Relaxed structures: Pm-3m Fe4N(110) on Pm-3m MgPd(110)

2 cells of Fe4N(110) on 3 of MgPd(110), with [1-10] along [1-11]; the film is strained by +1.6% and +1.6% in the plane and −1.7% along its normal. The learned potential PET-MAD placed the film on the substrate, for up to three pairs of terminations. DFT then relaxed up to 6 Å on each side of the interface, with the rest of the substrate held and the rest of the film rigid, and the same atoms of each slab alone.

The interface (40 Fe, 18 Mg, 10 N and 18 Pd atoms), relaxed in r2SCAN+rVV10:
86
Lattice="3.1422 4.4437 0 -6.2844 4.4437 0 0 0 38.4" pbc="T T F"
Mg -3.143 2.223 6.666
Mg 0 2.223 6.666
Mg -3.143 6.667 6.666
Pd -4.713 4.445 6.895
Pd -1.571 4.445 6.895
Pd 1.571 4.445 6.895
Pd -1.571 2.221 8.957
Mg -3.142 4.442 8.992
Mg 0 4.442 8.992
Pd -4.713 6.665 8.957
Pd -1.571 6.665 8.957
Mg -3.142 8.886 8.992
Mg -3.142 2.222 11.176
Mg 0 2.222 11.176
Pd -4.713 4.444 11.176
Pd -1.571 4.444 11.176
Pd 1.571 4.444 11.176
Mg -3.142 6.666 11.176
Pd -1.567 6.655 13.35
Pd 1.506 2.2 13.394
Pd -1.508 2.27 13.405
Mg -3.154 4.439 13.388
Mg 3.085 4.434 13.407
Mg 0.074 4.469 13.439
Pd -4.822 4.402 15.534
Pd -1.507 4.478 15.548
Mg -3.206 6.632 15.478
Mg -3.084 2.239 15.553
Mg 0.07 2.263 15.836
Pd 1.647 4.503 15.835
Mg -3.183 4.46 17.562
Pd -1.674 6.772 17.556
Pd -1.632 2.367 17.868
Mg -0.245 4.696 18.023
Pd -5.569 5.255 18.308
Mg -4.044 7.52 18.278
Fe -4.436 3.283 19.87
Fe 1.763 5.394 19.913
Fe 0.104 2.863 20.035
Fe -3.095 5.274 19.99
Fe -2.147 3.082 21.032
N -2.095 6.464 21.046
N 0.989 4.173 21.098
Fe -0.583 5.291 21.131
Fe -5.289 5.301 21.153
Fe -3.698 7.549 21.229
Fe -2.83 5.332 22.415
Fe 1.82 5.323 22.421
Fe -1.277 7.547 22.392
Fe 0.273 3.121 22.478
N -0.474 1.961 23.727
Fe -2.037 3.088 23.722
N -3.605 4.197 23.711
Fe -5.165 5.32 23.735
Fe -0.472 5.321 23.718
Fe -3.589 7.535 23.736
Fe 0.353 3.066 25.016
Fe -2.789 5.288 25.016
Fe 1.924 5.288 25.016
Fe -1.218 7.51 25.016
Fe -2.003 3.066 26.333
N 1.139 4.177 26.333
Fe -5.146 5.288 26.333
Fe -0.432 5.288 26.333
N -2.003 6.399 26.333
Fe -3.575 7.51 26.333
Fe 0.353 3.066 27.65
Fe -2.789 5.288 27.65
Fe 1.924 5.288 27.65
Fe -1.218 7.51 27.65
N -0.432 1.955 28.966
Fe -2.003 3.066 28.966
N -3.575 4.177 28.966
Fe -5.146 5.288 28.966
Fe -0.432 5.288 28.966
Fe -3.575 7.51 28.966
Fe 0.353 3.066 30.283
Fe -2.789 5.288 30.283
Fe 1.924 5.288 30.283
Fe -1.218 7.51 30.283
Fe -2.003 3.066 31.6
N 1.139 4.177 31.6
Fe -5.146 5.288 31.6
Fe -0.432 5.288 31.6
N -2.003 6.399 31.6
Fe -3.575 7.51 31.6

The strained slab of Pm-3m Fe4N(110) alone (40 Fe and 10 N atoms), relaxed in r2SCAN+rVV10:
50
Lattice="3.1422 4.4437 0 -6.2844 4.4437 0 0 0 25.6" pbc="T T F"
Fe -1.12 0.961 7.116
Fe 0.22 2.855 7.113
Fe -4.262 3.183 7.116
Fe -2.922 5.077 7.113
N 1.12 4.129 8.166
N -2.022 6.351 8.166
Fe -2.022 3.019 8.294
Fe -5.164 5.241 8.294
Fe -0.451 5.24 8.35
Fe -3.593 7.462 8.35
Fe 0.343 3.03 9.562
Fe 1.895 5.226 9.565
Fe -2.799 5.252 9.562
Fe -1.247 7.447 9.565
N -0.452 1.907 10.849
N -3.594 4.128 10.849
Fe -2.024 3.017 10.866
Fe -5.166 5.239 10.866
Fe -0.452 5.239 10.858
Fe -3.595 7.461 10.858
Fe 0.333 3.017 12.142
Fe -2.809 5.239 12.142
Fe 1.904 5.239 12.142
Fe -1.238 7.461 12.142
Fe -2.023 3.017 13.458
N 1.119 4.128 13.458
Fe -5.166 5.239 13.458
Fe -0.452 5.239 13.458
N -2.023 6.35 13.458
Fe -3.595 7.461 13.458
Fe 0.333 3.017 14.775
Fe -2.809 5.239 14.775
Fe 1.904 5.239 14.775
Fe -1.238 7.461 14.775
N -0.452 1.906 16.092
Fe -2.023 3.017 16.092
N -3.594 4.128 16.092
Fe -5.166 5.239 16.092
Fe -0.452 5.239 16.092
Fe -3.595 7.461 16.092
Fe 0.333 3.017 17.409
Fe -2.809 5.239 17.409
Fe 1.904 5.239 17.409
Fe -1.238 7.461 17.409
Fe -2.023 3.017 18.726
N 1.119 4.128 18.726
Fe -5.166 5.239 18.726
Fe -0.452 5.239 18.726
N -2.023 6.35 18.726
Fe -3.595 7.461 18.726

The interface (40 Fe, 18 Mg, 10 N and 18 Pd atoms), relaxed in r2SCAN+rVV10:
86
Lattice="3.1422 4.4437 0 -6.2844 4.4437 0 0 0 38.4" pbc="T T F"
Mg -3.143 2.223 6.61
Mg 0 2.223 6.61
Mg -3.143 6.667 6.61
Pd -4.713 4.445 6.839
Pd -1.571 4.445 6.839
Pd 1.571 4.445 6.839
Pd -1.571 2.221 8.901
Mg -3.142 4.442 8.936
Mg 0 4.442 8.936
Pd -4.713 6.665 8.901
Pd -1.571 6.665 8.901
Mg -3.142 8.886 8.936
Mg -3.142 2.222 11.12
Mg 0 2.222 11.12
Pd -4.713 4.444 11.12
Pd -1.571 4.444 11.12
Pd 1.571 4.444 11.12
Mg -3.142 6.666 11.12
Pd -1.55 2.269 13.333
Mg -3.183 4.475 13.343
Mg 0.023 4.489 13.341
Pd -1.616 6.686 13.314
Mg 0.025 0.055 13.36
Pd 1.6 2.276 13.351
Mg -3.232 2.288 15.469
Pd -1.616 4.484 15.482
Mg 0.074 2.331 15.571
Pd -4.72 4.559 15.641
Pd 1.643 4.564 15.572
Mg -3.125 6.772 15.642
Pd -1.723 2.3 17.527
Mg -0.042 4.524 17.617
Mg -3.025 4.611 17.79
Pd -1.539 6.891 17.821
Pd 1.809 2.566 17.938
Mg 0.021 0.414 18.073
N 0.434 1.839 19.763
N -2.72 4.106 19.807
Fe -1.052 3.122 19.855
Fe -4.236 5.269 20.011
Fe 0.507 5.382 20.078
Fe -2.661 7.416 20.105
Fe 1.23 3.066 20.974
Fe -1.849 5.234 21.02
Fe -3.471 3.018 21.148
Fe -0.341 0.81 21.168
Fe -1.184 2.945 22.409
N 1.953 4.048 22.424
N -1.18 6.28 22.443
Fe -4.326 5.166 22.471
Fe 0.391 5.169 22.474
Fe -2.765 7.372 22.508
Fe 1.101 2.898 23.697
Fe -2.008 5.106 23.711
Fe -0.46 0.68 23.78
Fe -3.577 2.891 23.787
N 0.333 1.797 25.058
Fe -1.238 2.908 25.058
N -2.81 4.019 25.058
Fe -4.381 5.13 25.058
Fe 0.333 5.13 25.058
Fe -2.809 7.352 25.058
Fe -0.453 0.686 26.375
Fe -3.595 2.908 26.375
Fe 1.118 2.908 26.375
Fe -2.024 5.13 26.375
Fe -1.238 2.908 27.692
N 1.904 4.019 27.692
Fe -4.381 5.13 27.692
Fe 0.333 5.13 27.692
N -1.238 6.241 27.692
Fe -2.809 7.352 27.692
Fe -0.453 0.686 29.009
Fe -3.595 2.908 29.009
Fe 1.118 2.908 29.009
Fe -2.024 5.13 29.009
N 0.333 1.797 30.325
Fe -1.238 2.908 30.325
N -2.81 4.019 30.325
Fe -4.381 5.13 30.325
Fe 0.333 5.13 30.325
Fe -2.809 7.352 30.325
Fe -0.453 0.686 31.642
Fe -3.595 2.908 31.642
Fe 1.118 2.908 31.642
Fe -2.024 5.13 31.642

The strained slab of Pm-3m Fe4N(110) alone (40 Fe and 10 N atoms), relaxed in r2SCAN+rVV10:
50
Lattice="3.1422 4.4437 0 -6.2844 4.4437 0 0 0 25.6" pbc="T T F"
N 0.433 2.001 6.858
Fe -1.157 3.086 6.924
N -2.709 4.223 6.858
Fe -4.299 5.307 6.924
Fe 0.418 5.312 7.28
Fe -2.724 7.534 7.28
Fe -0.361 0.878 8.133
Fe -3.503 3.1 8.133
Fe 1.214 3.105 8.16
Fe -1.928 5.327 8.16
Fe -1.132 3.12 9.444
Fe -4.274 5.342 9.444
N 2.008 4.227 9.514
N -1.135 6.449 9.514
Fe 0.44 5.343 9.594
Fe -2.702 7.565 9.594
Fe -0.338 0.909 10.814
Fe -3.48 3.131 10.814
Fe 1.224 3.119 10.832
Fe -1.918 5.34 10.832
N 0.439 2.007 12.142
Fe -1.133 3.118 12.142
N -2.704 4.229 12.142
Fe -4.275 5.34 12.142
Fe 0.439 5.34 12.142
Fe -2.704 7.562 12.142
Fe -0.347 0.896 13.458
Fe -3.489 3.118 13.458
Fe 1.224 3.118 13.458
Fe -1.918 5.34 13.458
Fe -1.133 3.118 14.775
N 2.01 4.229 14.775
Fe -4.275 5.34 14.775
Fe 0.439 5.34 14.775
N -1.133 6.451 14.775
Fe -2.704 7.562 14.775
Fe -0.347 0.896 16.092
Fe -3.489 3.118 16.092
Fe 1.224 3.118 16.092
Fe -1.918 5.34 16.092
N 0.439 2.007 17.409
Fe -1.133 3.118 17.409
N -2.704 4.229 17.409
Fe -4.275 5.34 17.409
Fe 0.439 5.34 17.409
Fe -2.704 7.562 17.409
Fe -0.347 0.896 18.726
Fe -3.489 3.118 18.726
Fe 1.224 3.118 18.726
Fe -1.918 5.34 18.726

The interface (40 Fe, 18 Mg, 10 N and 18 Pd atoms), relaxed in r2SCAN+rVV10:
86
Lattice="3.1422 4.4437 0 -6.2844 4.4437 0 0 0 40.32" pbc="T T F"
Mg -3.143 2.223 7.164
Mg 0 2.223 7.164
Mg -3.143 6.667 7.164
Pd -4.713 4.445 7.393
Pd -1.571 4.445 7.393
Pd 1.571 4.445 7.393
Pd -1.571 2.221 9.454
Mg -3.142 4.442 9.489
Mg 0 4.442 9.489
Pd -4.713 6.665 9.454
Pd -1.571 6.665 9.454
Mg -3.142 8.886 9.489
Mg -3.142 2.222 11.673
Mg 0 2.222 11.673
Pd -4.713 4.444 11.673
Pd -1.571 4.444 11.673
Pd 1.571 4.444 11.673
Mg -3.142 6.666 11.673
Pd -1.544 2.189 13.89
Mg -3.148 4.415 13.929
Mg -0.014 4.415 13.859
Pd -4.689 6.639 13.891
Pd -1.618 6.638 13.86
Mg -3.124 8.859 13.933
Pd 1.514 4.411 16.047
Mg -0.083 6.632 15.968
Mg 0.127 2.168 16.106
Pd -1.519 4.383 16.128
Pd -4.71 4.368 16.209
Mg -3.157 6.583 16.212
Pd -1.633 2.13 17.904
Mg 2.885 4.312 18.284
Pd -1.38 6.587 18.282
Mg -2.978 4.422 18.461
Pd -4.848 6.347 18.593
Mg -0.07 4.149 18.85
Fe -4.914 3.859 20.192
Fe -1.772 1.833 20.254
N 0.382 4.78 20.934
Fe 1.937 3.618 21.013
Fe -1.234 5.855 21.02
Fe 0.437 1.445 21.095
N -2.749 7.015 21.093
Fe -2.798 3.691 21.325
Fe -0.446 3.576 22.137
Fe -3.595 5.846 22.237
Fe 1.072 5.763 22.543
Fe -2.039 8.029 22.57
N -1.156 2.6 23.639
Fe 0.39 1.47 23.68
Fe 1.956 3.659 23.669
N -4.298 4.837 23.69
Fe -1.205 5.894 23.68
Fe -2.734 3.699 23.764
Fe -0.309 3.783 24.884
Fe -3.486 6.006 24.94
Fe -1.887 1.553 25.034
Fe -5.048 3.788 25.055
Fe 0.444 1.541 26.281
Fe -2.698 3.763 26.281
Fe 2.015 3.763 26.281
N 0.444 4.874 26.281
Fe -1.127 5.985 26.281
N -2.698 7.096 26.281
Fe -1.913 1.541 27.597
Fe -5.055 3.763 27.597
Fe -0.342 3.763 27.597
Fe -3.484 5.985 27.597
Fe 0.444 1.541 28.914
N -1.127 2.652 28.914
Fe -2.698 3.763 28.914
Fe 2.015 3.763 28.914
N -4.269 4.874 28.914
Fe -1.127 5.985 28.914
Fe -1.913 1.541 30.231
Fe -5.055 3.763 30.231
Fe -0.342 3.763 30.231
Fe -3.484 5.985 30.231
Fe 0.444 1.541 31.548
Fe -2.698 3.763 31.548
Fe 2.015 3.763 31.548
N 0.444 4.874 31.548
Fe -1.127 5.985 31.548
N -2.698 7.096 31.548
Fe -1.913 1.541 32.865
Fe -5.055 3.763 32.865

The strained slab of Pm-3m Fe4N(110) alone (40 Fe and 10 N atoms), relaxed in r2SCAN+rVV10:
50
Lattice="3.1422 4.4437 0 -6.2844 4.4437 0 0 0 26.88" pbc="T T F"
Fe -1.874 1.572 7.312
Fe -5.017 3.794 7.312
N 0.265 4.601 8.088
N -2.878 6.823 8.088
Fe 1.82 3.469 8.239
Fe -1.323 5.691 8.239
Fe 0.199 1.17 8.53
Fe -2.943 3.392 8.53
Fe -0.561 3.433 9.302
Fe -3.704 5.654 9.302
Fe 0.988 5.633 9.671
Fe -2.154 7.855 9.671
N -1.27 2.443 10.814
Fe 1.846 3.52 10.779
N -4.412 4.665 10.814
Fe -1.296 5.742 10.779
Fe 0.298 1.328 10.919
Fe -2.844 3.55 10.919
Fe -0.45 3.61 12.062
Fe -3.593 5.832 12.062
Fe 1.114 5.82 12.186
Fe -2.029 8.042 12.186
Fe 0.309 1.352 13.44
Fe -2.833 3.574 13.44
Fe 1.88 3.574 13.44
N 0.309 4.685 13.44
Fe -1.262 5.796 13.44
N -2.833 6.907 13.44
Fe -0.477 3.574 14.757
Fe -3.619 5.796 14.757
Fe 1.094 5.796 14.757
Fe -2.048 8.018 14.757
Fe 0.309 1.352 16.074
N -1.262 2.463 16.074
Fe -2.833 3.574 16.074
Fe 1.88 3.574 16.074
N -4.405 4.685 16.074
Fe -1.262 5.796 16.074
Fe -0.477 3.574 17.39
Fe -3.619 5.796 17.39
Fe 1.094 5.796 17.39
Fe -2.048 8.018 17.39
Fe 0.309 1.352 18.707
Fe -2.833 3.574 18.707
Fe 1.88 3.574 18.707
N 0.309 4.685 18.707
Fe -1.262 5.796 18.707
N -2.833 6.907 18.707
Fe 1.094 5.796 20.024
Fe -2.048 8.018 20.024
